Relaxed surfaces of Sb2Te3 (C2/m)

Miller indices refer to the conventional cell with roughly a = 15.0 Å, b = 4.3 Å, c = 10.6 Å, beta = 95.0°. A slab's termination, or an adsorbate's site, needn't be the most stable one. Unless it was free, the lattice is the bulk crystal's, which may come from another functional.

A (100) slab (8 Sb and 12 Te atoms), relaxed in r2SCAN+D4:
20
Lattice="4.2667 0 0 0 10.491 0 0 0 28.4178" pbc="T T F"
Te 0 6.029 7.132
Sb 2.133 4.496 8.415
Te 2.133 9.601 8.535
Sb 0 7.859 9.665
Te 0 2.398 10.004
Te 2.133 5.865 10.89
Sb 2.133 0.425 11.219
Te 0 9.162 12.347
Sb 0 3.809 12.46
Te 2.133 2.25 13.753
Te 2.133 6.744 14.665
Sb 0 5.186 15.958
Te 0 10.323 16.071
Sb 2.133 8.57 17.199
Te 2.133 3.129 17.528
Te 0 6.596 18.414
Sb 0 1.136 18.753
Te 2.133 9.884 19.883
Sb 2.133 4.498 20.002
Te 0 2.965 21.286

A (11-1) slab (12 Sb and 18 Te atoms), relaxed in r2SCAN+D4:
30
Lattice="7.8464 0 0 -2.1605 11.1174 0 0 0 25.3909" pbc="T T F"
Sb 2.846 1.723 7.348
Sb -0.106 5.891 7.837
Te 5.616 7.914 7.812
Te 5.363 0.89 8.191
Te 2.804 4.351 8.355
Te 1.394 8.024 8.985
Te 1.275 0.581 9.452
Sb 3.982 7.123 9.941
Te 6.666 4.39 9.987
Sb 1.874 11.053 10.575
Sb 1.618 3.177 10.885
Sb -0.512 6.75 11.585
Te 4.367 9.552 11.581
Te 4.266 2.364 12.11
Te 1.979 5.773 12.509
Te 0.227 9.58 12.882
Te 0.101 1.872 13.281
Te 5.685 5.801 13.81
Sb 2.717 8.603 13.806
Sb 2.749 1.059 14.506
Sb 0.331 4.301 14.816
Te 3.386 10.964 15.404
Sb 6.07 8.231 15.45
Te 3.091 3.655 15.939
Te 0.812 7.329 16.405
Te -0.598 11.002 17.036
Te 6.85 3.346 17.2
Te 4.436 7.439 17.579
Sb 2.312 9.463 17.554
Sb 1.52 2.513 18.043

A (001) slab (8 Sb and 12 Te atoms), relaxed in r2SCAN+D4:
20
Lattice="4.2667 0 0 -2.1333 7.5508 0 0 0 34.1228" pbc="T T F"
Sb 0.006 6.457 7.402
Te 0.004 3.807 8.207
Te 2.139 7.507 9.046
Sb 2.137 4.604 10.338
Te 2.135 1.902 11.479
Te 0.003 5.641 12.202
Sb 0.001 2.915 13.326
Te 0.002 0.134 14.838
Te 2.133 3.876 15.412
Sb 2.134 1.24 16.513
Sb -0.001 5.272 17.61
Te 0 2.635 18.711
Te 2.131 6.377 19.284
Sb 2.132 3.596 20.797
Te 2.13 0.87 21.92
Te -0.002 4.609 22.644
Sb -0.004 1.907 23.785
Te 2.127 6.555 25.077
Te 2.129 2.704 25.916
Sb 2.127 0.054 26.721

A (11-2) slab (16 Sb and 24 Te atoms), relaxed in r2SCAN+D4:
40
Lattice="7.8464 0 0 -3.3206 13.1092 0 0 0 27.6746" pbc="T T F"
Te -1.128 4.732 7.264
Te 1.125 1.177 8.002
Sb -0.679 7.412 7.991
Te 0.187 10.907 8.494
Sb 1.231 3.941 8.675
Te 1.878 7.138 9.155
Sb 3.632 0.818 9.301
Te 4.252 3.719 10.01
Sb 2.372 10.302 10.086
Te 5.622 7.441 10.412
Te 6.533 0.002 10.798
Sb -1.651 10.212 11.063
Te 0.067 3.733 11.303
Sb 0.491 6.607 11.849
Te 2.458 0.331 11.869
Sb 2.87 3.483 12.414
Te 0.846 9.771 12.464
Te 3.1 6.29 13.195
Sb 1.693 13.041 13.158
Te 4.547 9.804 13.519
Te 5.345 2.613 14.155
Te -1.054 6.128 14.479
Sb -2.968 12.486 14.516
Te 1.2 2.647 15.211
Sb -0.824 8.935 15.261
Sb 1.555 5.811 15.826
Te -0.411 12.087 15.805
Te 1.979 8.684 16.372
Sb 3.697 2.205 16.611
Te 3.359 12.416 16.877
Te 4.271 4.977 17.263
Sb -0.325 2.116 17.588
Te 5.641 8.699 17.665
Sb -1.586 11.6 18.374
Te 0.168 5.28 18.519
Sb 0.815 8.477 19
Te 1.859 1.51 19.181
Sb 2.725 5.006 19.683
Te 0.921 11.241 19.673
Te 3.174 7.686 20.41

A (512) slab (20 Sb and 30 Te atoms), relaxed in r2SCAN+D4 with the first 20 atoms held:
50
Lattice="13.0688 0 0 6.3642 11.9321 0 0 0 26.2463" pbc="T T F"
Te 11.803 9.345 11.14
Sb 8.798 3.436 11.457
Te 17.497 8.551 11.454
Te 11.088 5.278 11.955
Sb 6.816 10.18 11.99
Te 3.702 4.273 12.134
Sb 14.339 11.303 12.099
Te 10.363 1.001 12.636
Sb 5.993 6.116 12.632
Te 2.988 0.206 12.949
Te 8.321 8.151 13.297
Sb 5.316 2.242 13.614
Te 14.014 7.357 13.61
Te 7.606 4.084 14.112
Sb 16.402 8.986 14.147
Te 13.289 3.079 14.291
Sb 10.857 10.11 14.256
Sb 15.579 4.922 14.789
Te 13.244 11.739 14.793
Te 5.87 10.944 15.106
Te 11.328 11.14 7.275
Te 10.628 6.718 7.895
Sb 7.371 0.635 8.1
Sb 12.987 8.48 8.645
Te 10.005 2.61 8.702
Te 15.316 10.498 9.054
Te 7.821 9.708 9.312
Sb 12.406 4.598 9.493
Te 14.598 6.465 9.777
Sb 10.162 11.366 9.833
Sb 11.579 0.691 10.042
Te 7.117 5.471 10.017
Sb 9.439 7.291 10.402
Te 13.889 2.236 10.489
Te 6.397 1.403 10.727
Te 4.911 6.954 15.519
Sb 1.87 1.066 15.844
Te 10.488 6.122 15.757
Te 4.191 2.887 16.229
Sb 12.798 7.667 16.205
Sb 7.511 8.924 16.413
Te 9.779 1.893 16.469
Sb 11.971 3.76 16.753
Te 9.851 10.582 16.935
Te 15.425 9.791 17.192
Te 14.372 5.747 17.545
Sb 17.755 11.81 17.601
Sb 17.006 7.722 18.146
Te 13.749 1.639 18.352
Te 6.344 9.15 18.972

A (312) slab (16 Sb and 24 Te atoms), relaxed in r2SCAN+D4 with the first 18 atoms held:
40
Lattice="9.8982 0 0 4.7244 12.6712 0 0 0 24.1122" pbc="T T F"
Sb 13.379 11.711 10.032
Te 11.108 5.432 10.164
Sb 3.314 7.533 10.38
Te 1.186 1.253 10.659
Te 5.468 9.816 10.772
Sb 3.34 3.535 11.05
Te 5.444 5.636 11.266
Sb 7.897 12.028 11.399
Te 5.406 1.258 11.609
Te 8.388 7.966 12.503
Sb 10.621 9.867 12.713
Te 8.35 3.588 12.846
Sb 10.454 5.688 13.062
Te 13.05 12.079 13.34
Te 12.608 7.971 13.454
Sb 10.479 1.691 13.732
Te 2.685 3.792 13.948
Sb 5.139 10.184 14.08
Te 13.909 11.806 7.306
Te 3.923 7.393 7.647
Sb 1.646 0.938 7.808
Te 4.014 3.125 8.001
Sb 6.213 9.374 8.008
Te 8.306 11.65 8.108
Sb 6.286 5.378 8.535
Te 8.244 7.482 8.593
Sb 6.056 1.344 8.799
Te 8.191 3.188 8.94
Te 11.16 9.792 9.866
Te 7.358 12.103 14.247
Te 5.603 6.036 15.172
Sb 7.737 7.88 15.313
Te 5.549 1.742 15.519
Sb 7.507 3.846 15.577
Te 10.213 10.245 16.005
Te 9.779 6.099 16.111
Sb 12.305 12.522 16.105
Sb 12.147 8.286 16.304
Te 9.87 1.831 16.466
Te 4.609 10.089 16.807

A (301) slab (20 Sb and 30 Te atoms), relaxed in r2SCAN+D4:
50
Lattice="4.2667 0 0 0 36.2327 0 0 0 26.7257" pbc="T T F"
Te 2.133 29.976 7.048
Te 0 33.76 7.109
Te 0 26.11 7.278
Sb 0 28.883 8.837
Sb 2.133 32.308 8.83
Sb 0 35.762 9.039
Sb 2.133 25.278 9.08
Te 0 7.039 9.309
Te 2.133 10.832 9.363
Te 2.133 3.145 9.55
Te 0 31.202 10.66
Te 2.133 27.56 10.756
Te 2.133 34.825 10.755
Sb 2.133 5.944 11.102
Sb 0 9.375 11.083
Sb 2.133 12.835 11.29
Sb 0 2.324 11.371
Te 0 23.996 11.44
Te 2.133 20.361 11.564
Te 0 16.495 11.842
Te 2.133 8.268 12.911
Te 0 4.629 13.023
Te 0 11.903 13.008
Sb 0 26.311 13.051
Sb 0 19.265 13.345
Sb 2.133 22.716 13.38
Te 2.133 1.12 13.703
Sb 2.133 15.671 13.675
Te 2.133 30.079 13.718
Te 0 33.713 13.814
Te 2.133 25.486 14.883
Te 0 21.621 15.162
Te 2.133 17.985 15.286
Sb 2.133 3.425 15.355
Sb 0 29.146 15.436
Sb 2.133 32.607 15.643
Sb 0 36.038 15.624
Te 0 7.157 15.971
Te 0 14.422 15.97
Te 2.133 10.779 16.066
Te 0 2.604 17.175
Te 0 31.15 17.363
Te 2.133 34.943 17.417
Sb 0 16.704 17.646
Sb 2.133 6.219 17.687
Sb 0 9.674 17.895
Sb 2.133 13.099 17.888
Te 2.133 15.872 19.448
Te 2.133 8.222 19.617
Te 0 12.006 19.677

A (40-1) slab (12 Sb and 18 Te atoms), relaxed in r2SCAN+D4:
30
Lattice="4.2667 0 0 2.1333 21.5837 0 0 0 30.1342" pbc="T T F"
Te 4.267 10.941 7.084
Sb 2.133 9.094 7.677
Te 2.133 13.498 9.701
Sb 4.267 11.436 10.222
Te 2.133 9.162 10.433
Te 4.267 20.533 10.805
Sb 2.133 18.66 11.499
Te 4.267 16.098 12.202
Sb 2.133 13.84 12.635
Te 4.267 11.793 13.124
Te 4.267 1.821 13.352
Sb 4.267 21.372 13.819
Te 2.133 19.103 14.28
Te 2.133 8.825 14.441
Sb 4.267 16.544 14.997
Sb 4.267 6.954 15.137
Te 2.133 14.673 15.693
Te 2.133 4.395 15.855
Sb 4.267 2.126 16.315
Te 2.133 0.093 16.782
Te 4.267 11.705 17.011
Sb 2.133 9.658 17.499
Te 4.267 7.4 17.932
Sb 2.133 4.838 18.635
Te 4.267 2.965 19.329
Te 2.133 14.336 19.701
Sb 4.267 12.062 19.912
Te 2.133 10 20.433
Sb 2.133 14.404 22.457
Te 4.267 12.556 23.05

A (112) slab (16 Sb and 24 Te atoms), relaxed in r2SCAN+D4 with the first 20 atoms held:
40
Lattice="7.8464 0 0 1.3196 13.4587 0 0 0 24.519" pbc="T T F"
Te 7.865 8.553 10.325
Te 4.304 3.393 10.545
Te 6.753 12.797 10.516
Sb 2.747 0.64 10.596
Sb 6.209 6.142 10.618
Sb 1.797 4.726 10.717
Sb 5.259 10.227 10.738
Te 3.702 7.474 10.789
Te 2.572 11.529 10.819
Te 7.987 2.315 11.009
Te 6.705 5.961 13.51
Te 3.144 0.801 13.73
Te 5.593 10.206 13.7
Sb 5.049 3.55 13.802
Sb 2.907 11.507 13.781
Sb 0.637 2.134 13.901
Sb 4.099 7.636 13.923
Te 2.542 4.883 13.974
Te 1.412 8.937 14.003
Te 8.147 13.182 14.194
Te 1.238 11.258 7.24
Te 5.584 6.018 7.393
Te 6.719 1.978 7.478
Sb 7.523 8.912 7.487
Te 4.971 10.115 7.576
Sb 6.742 12.883 7.648
Sb 4.174 3.25 7.67
Te 2.451 0.761 7.8
Sb 3.268 7.443 7.911
Te 1.354 5.056 7.987
Te 5.492 3.22 16.532
Sb 3.578 0.833 16.608
Te 4.394 7.515 16.719
Sb 2.671 5.026 16.849
Sb 1.423 8.851 16.871
Te 3.195 11.619 16.943
Te 7.973 6.298 17.041
Sb 8.489 12.822 17.032
Te 1.262 2.258 17.126
Te 6.927 10.477 17.279

A (313) slab (20 Sb and 30 Te atoms), relaxed in r2SCAN+D4 with the first 16 atoms held:
50
Lattice="9.8982 0 0 -2.4151 14.7615 0 0 0 25.1545" pbc="T T F"
Sb 0.722 10.801 10.725
Te 2.685 4.603 10.836
Te 2.709 8.803 11.109
Te 3.152 12.863 11.744
Te 5.591 2.301 12.017
Sb 5.139 10.864 12.127
Sb 7.721 0.275 12.544
Te 5.629 6.669 12.475
Sb 7.695 4.328 12.611
Te 7.371 12.695 12.679
Sb 7.862 8.5 13.027
Te -0.073 2.301 13.138
Te -0.049 6.501 13.411
Te 0.393 10.561 14.045
Te 2.832 0 14.319
Sb 2.38 8.563 14.429
Te 1.263 2.606 7.202
Te 1.199 6.998 7.466
Sb 3.3 0.782 7.754
Te 1.227 11.401 8.046
Te 5.429 2.572 8.107
Sb 3.506 4.714 8.085
Sb 3.46 8.741 8.31
Te 5.485 6.834 8.559
Te 5.555 11.144 8.849
Sb 3.519 13.04 8.884
Te 8.352 0.437 9.477
Te 8.324 4.585 9.635
Sb -2.033 13.171 9.903
Sb 0.491 6.544 10.125
Sb 0.565 2.545 10.16
Te 8.383 8.964 10.199
Te 2.647 0.289 10.525
Te 2.871 4.314 14.629
Sb 4.953 2.058 14.994
Te 4.618 10.4 14.956
Sb 2.611 12.82 15.03
Sb 5.136 6.193 15.252
Te 7.091 0.017 15.519
Te 7.064 4.166 15.678
Sb -0.417 6.324 16.271
Te 7.445 8.219 16.306
Te 7.516 12.53 16.595
Sb -0.357 10.623 16.844
Te 0.089 2.031 17.048
Te 1.876 7.963 17.108
Sb -0.403 14.65 17.069
Sb 2.217 3.82 17.4
Te 1.903 12.366 17.688
Te 4.255 1.996 17.952

A (20-1) slab (8 Sb and 12 Te atoms), relaxed in r2SCAN+D4:
20
Lattice="4.2667 0 0 2.1333 12.3035 0 0 0 30.0375" pbc="T T F"
Te 2.134 1.631 7.167
Sb 2.134 11.994 7.18
Te 2.134 11.232 9.829
Sb 2.134 1.161 10.312
Te 4.268 3.286 10.428
Te 2.134 0.634 13.186
Sb 4.268 2.739 13.329
Te 2.135 9.688 13.537
Te 2.134 5.017 13.59
Sb 4.267 7.698 13.652
Sb 2.133 4.605 16.386
Te 4.266 7.287 16.448
Te 4.265 2.616 16.5
Sb 2.132 9.565 16.708
Te 4.266 11.67 16.851
Te 2.132 9.018 19.61
Sb 4.266 11.142 19.726
Te 4.266 1.071 20.209
Sb 4.266 0.309 22.857
Te 4.266 10.672 22.87

A (51-2) slab (20 Sb and 30 Te atoms), relaxed in r2SCAN+D4:
50
Lattice="12.4871 0 0 -5.7596 11.7311 0 0 0 30.0296" pbc="T T F"
Te 11.01 2.463 7.227
Sb 0.287 4.307 8.376
Te 3.852 10.352 8.61
Sb 11.252 0.761 9.517
Te -1.757 6.006 9.474
Te 2.81 6.51 9.864
Te 0.967 2.926 10.738
Sb 0.015 7.889 10.739
Te 9.161 2.072 10.974
Sb 4.532 8.907 10.967
Te -2.428 9.334 11.679
Sb -1.525 4.168 12.006
Sb 2.806 5.242 12.326
Te 2.263 10.028 12.297
Te 6.411 10.876 12.251
Sb -0.975 11.377 13.078
Te 8.475 5.512 13.168
Te 0.374 6.501 13.242
Sb 9.977 0.51 13.419
Te 4.7 7.015 13.789
Te 2.48 1.142 13.919
Sb -2.47 7.734 14.408
Te 7.228 1.763 14.561
Te -0.887 2.743 14.558
Sb 2.557 8.607 14.769
Sb 4.17 3.124 15.26
Te 7.614 8.988 15.472
Te -0.501 9.968 15.468
Sb 9.197 3.997 15.621
Te 4.247 10.589 16.111
Te 2.027 4.716 16.241
Sb -3.249 11.221 16.61
Te 6.353 5.23 16.787
Te -1.748 6.219 16.861
Sb 7.702 0.355 16.951
Te 4.465 1.703 17.732
Sb 3.922 6.489 17.703
Te 0.316 0.855 17.778
Sb 8.253 7.563 18.023
Te 9.155 2.398 18.35
Sb 2.195 2.824 19.063
Te -2.434 9.659 19.056
Sb 6.713 3.842 19.291
Te 5.76 8.806 19.291
Te 3.918 5.222 20.165
Sb -4.524 10.97 20.513
Te 8.484 5.726 20.556
Te 2.875 1.38 21.419
Sb 6.441 7.424 21.654
Te -4.282 9.268 22.803

A (51-2) slab (32 Sb and 48 Te atoms), relaxed in r2SCAN+D4:
80
Lattice="12.4871 0 0 -5.7596 11.7311 0 0 0 36.9173" pbc="T T F"
Te 11.005 2.468 7.211
Sb 0.275 4.305 8.373
Te 3.862 10.351 8.596
Sb 11.24 0.769 9.509
Te -1.767 6.004 9.475
Te 2.788 6.537 9.818
Te 0.954 2.92 10.738
Sb -0.001 7.886 10.746
Te 9.148 2.084 10.956
Sb 4.536 8.919 10.967
Te -2.442 9.345 11.698
Sb -1.539 4.16 12.022
Sb 2.785 5.221 12.242
Te 6.395 10.898 12.245
Te 2.258 10.016 12.284
Te 8.439 5.546 13.13
Sb -0.968 11.412 13.102
Te 0.372 6.485 13.236
Sb 9.959 0.526 13.424
Te 4.708 6.968 13.749
Te 2.542 1.201 14.024
Sb -2.5 7.737 14.347
Te 7.152 1.787 14.489
Te -0.961 2.753 14.578
Sb 2.612 8.58 14.751
Sb 4.284 3.204 15.401
Te 7.686 9.086 15.46
Te -0.457 9.941 15.46
Sb 9.023 4.036 15.63
Te 4.189 10.619 16.093
Te 1.894 4.696 16.323
Sb -3.049 11.231 16.657
Te 6.383 5.319 16.804
Sb 7.52 0.357 16.908
Te -1.797 6.2 16.852
Sb 3.502 6.713 17.706
Te 0.296 0.871 17.765
Te 4.633 1.715 17.79
Sb 8.318 7.542 17.977
Te 9.149 2.349 18.287
Te 1.151 8.216 18.63
Sb 1.982 3.023 18.94
Te 5.667 8.85 19.128
Sb 6.798 3.852 19.211
Te -2.483 9.694 19.152
Sb 2.781 10.208 20.009
Te -0.39 4.365 20.065
Te 3.918 5.246 20.114
Sb -4.897 11.065 20.26
Te 8.406 5.869 20.594
Te 0.352 11.677 20.824
Sb 1.277 6.528 21.287
Te 10.758 0.624 21.458
Te 2.614 1.479 21.457
Sb 6.016 7.361 21.516
Sb 7.688 1.985 22.167
Te -1.226 7.812 22.339
Te 3.149 8.778 22.428
Sb 0.313 2.828 22.57
Te 7.759 9.364 22.894
Te 5.592 3.597 23.168
Sb 0.342 10.039 23.493
Te 9.928 4.079 23.681
Te 1.862 5.019 23.787
Sb 5.508 10.884 23.815
Te 8.042 0.549 24.633
Sb 7.515 5.344 24.675
Te -1.855 11.398 24.672
Sb -0.647 6.405 24.895
Te 0.255 1.22 25.22
Sb 5.764 1.646 25.951
Te 1.153 8.481 25.961
Sb 10.301 2.679 26.171
Te -3.141 7.645 26.179
Te 7.513 4.028 27.099
Te -0.42 4.561 27.443
Sb -0.939 9.796 27.409
Te 6.438 0.214 28.321
Sb -2.461 6.26 28.545
Te -0.704 8.097 29.706

A (401) slab (16 Sb and 24 Te atoms), relaxed in r2SCAN+D4:
40
Lattice="4.2667 0 0 -2.1333 22.9926 0 0 0 28.6287" pbc="T T F"
Te 0.003 0.953 7.101
Te 2.135 4.76 7.261
Te 0.003 8.487 7.625
Sb 0.003 22.936 8.808
Sb 0.002 3.531 8.955
Sb 2.136 6.919 9.249
Sb 0.004 10.363 9.67
Te 2.134 13.947 10.559
Te 2.136 2.023 10.735
Te 0 17.819 10.697
Te 0.003 5.666 10.981
Te 2.136 21.426 11.009
Te 2.137 9.315 11.322
Sb 0 12.926 12.287
Sb 2.133 16.543 12.341
Sb 0.002 19.966 12.779
Sb 0.003 0.563 12.881
Te 2.131 4.088 14.021
Te -0.003 7.916 14.205
Te 0 15.057 14.151
Te 2.136 18.666 14.424
Te 2.133 11.526 14.477
Te 0.002 22.495 14.608
Sb -0.003 3.026 15.747
Sb 2.131 6.616 15.85
Sb 0 10.04 16.287
Sb 2.133 13.656 16.341
Te -0.004 17.267 17.307
Te -0.003 5.156 17.62
Te 2.13 20.916 17.647
Te 2.131 1.567 17.894
Te 2.133 8.764 17.932
Te 0 12.636 18.07
Sb 2.13 16.22 18.959
Sb -0.003 19.664 19.38
Sb -0.002 0.059 19.674
Sb 2.131 3.647 19.821
Te 2.13 18.095 21.003
Te -0.002 21.822 21.367
Te -0.003 2.637 21.527

A (403) slab (20 Sb and 30 Te atoms), relaxed in r2SCAN+D4:
50
Lattice="4.2667 0 0 -2.1333 32.3663 0 0 0 29.5837" pbc="T T F"
Te 2.135 25.959 7.15
Sb 2.136 28.489 8.273
Te 0.002 22.385 8.388
Sb 0.002 25.183 9.266
Te 0 12.797 9.518
Te 2.135 18.83 9.975
Te 0.002 28.214 10.205
Sb 2.135 21.976 10.448
Te 2.133 9.19 10.723
Sb 0.002 15.316 10.692
Te 2.135 24.782 11.361
Sb 2.134 11.989 11.621
Sb 0.002 18.698 11.973
Te 0 31.774 11.959
Te -0.001 5.603 12.291
Te 2.136 14.987 12.621
Te 0.001 21.439 12.705
Sb 0 8.763 12.777
Sb 2.134 1.997 13.024
Te 2.134 28.223 13.362
Te 0 11.562 13.714
Sb 2.133 31.043 14.086
Sb 2.133 5.456 14.282
Te 2.134 18.401 14.555
Te -0.001 24.826 14.624
Te 0.001 1.771 14.959
Te 2.132 8.196 15.029
Sb 2.134 21.141 15.301
Sb 0 27.919 15.498
Te 0 15.035 15.87
Te -0.001 30.74 16.222
Sb 2.133 24.599 16.56
Sb 0 17.833 16.807
Te -0.001 5.158 16.878
Te 2.131 11.609 16.962
Te 0.001 20.994 17.293
Sb -0.002 7.899 17.611
Te 2.133 27.189 17.625
Sb 2.133 14.608 17.963
Te 2.131 1.815 18.222
Sb -0.002 11.281 18.892
Te 2.134 17.407 18.861
Sb 2.132 4.621 19.136
Te 2.131 30.749 19.379
Te 2.132 7.767 19.609
Te 0 13.8 20.066
Sb -0.002 1.414 20.318
Te -0.002 4.211 21.195
Sb -0.002 30.474 21.311
Te 2.131 0.638 22.434

A (403) slab (32 Sb and 48 Te atoms), relaxed in r2SCAN+D4:
80
Lattice="4.2667 0 0 -2.1333 32.3663 0 0 0 36.89" pbc="T T F"
Te 2.137 25.922 7.141
Sb 2.137 28.475 8.189
Te 0.004 22.385 8.406
Sb 0.004 25.188 9.281
Te 0.002 12.73 9.563
Te 2.137 18.863 9.94
Te 0.003 28.244 10.128
Sb 2.137 21.994 10.46
Sb 0.003 15.286 10.644
Te 2.135 9.17 10.805
Te 2.137 24.8 11.377
Sb 2.136 11.974 11.692
Sb 0.004 18.704 11.932
Te 0 31.786 11.951
Te 0.001 5.631 12.319
Te 2.137 15.009 12.584
Te 0.003 21.434 12.724
Sb 0.002 8.771 12.856
Sb 2.134 2 13
Te 2.134 28.241 13.269
Te 0.002 11.569 13.79
Sb 2.134 31.06 14.096
Sb 2.135 5.458 14.307
Te 2.135 18.388 14.499
Te 0.001 24.743 14.735
Te 0.001 1.764 14.94
Te 2.134 8.184 15.115
Sb 2.135 21.124 15.295
Sb 0 27.862 15.343
Te 0.001 14.993 15.747
Te -0.001 30.679 16.202
Sb 0.002 17.818 16.732
Sb 2.134 24.534 16.733
Te -0.001 5.119 16.876
Te 2.134 11.458 17.193
Te 0.002 20.889 17.308
Te 2.134 27.263 17.572
Sb 0 7.848 17.681
Sb 2.134 14.524 17.781
Te 2.132 1.72 18.122
Te 2.135 17.348 18.768
Sb 2.133 4.544 19.109
Sb 0 11.22 19.209
Te 0 24.172 19.318
Te 2.131 30.546 19.582
Te 2.133 7.61 19.697
Te 0.001 13.949 20.014
Sb -0.002 1.25 20.158
Sb -0.001 26.901 20.157
Te 2.134 20.755 20.688
Te -0.001 4.075 21.143
Sb 2.133 23.573 21.547
Sb -0.002 30.31 21.595
Te 2.132 10.884 21.775
Te -0.001 17.304 21.95
Te 2.132 26.691 22.155
Te 2.131 0.68 22.391
Sb 2.132 13.61 22.583
Sb -0.001 20.375 22.795
Te -0.002 7.499 23.1
Te -0.001 23.193 23.621
Sb 2.133 17.068 23.89
Sb -0.002 10.297 24.034
Te 2.13 30.001 24.166
Te 2.13 4.059 24.306
Te -0.001 13.437 24.571
Te 2.134 19.648 24.939
Sb -0.004 0.364 24.958
Sb 2.131 7.094 25.198
Te -0.003 26.634 25.513
Te 2.132 9.898 26.086
Sb -0.003 3.782 26.246
Sb -0.004 29.44 26.43
Te 2.13 23.19 26.762
Te 2.13 0.205 26.95
Te -0.002 6.338 27.327
Sb 2.13 26.246 27.609
Te 2.13 29.05 28.484
Sb -0.003 22.959 28.701
Te -0.003 25.513 29.749
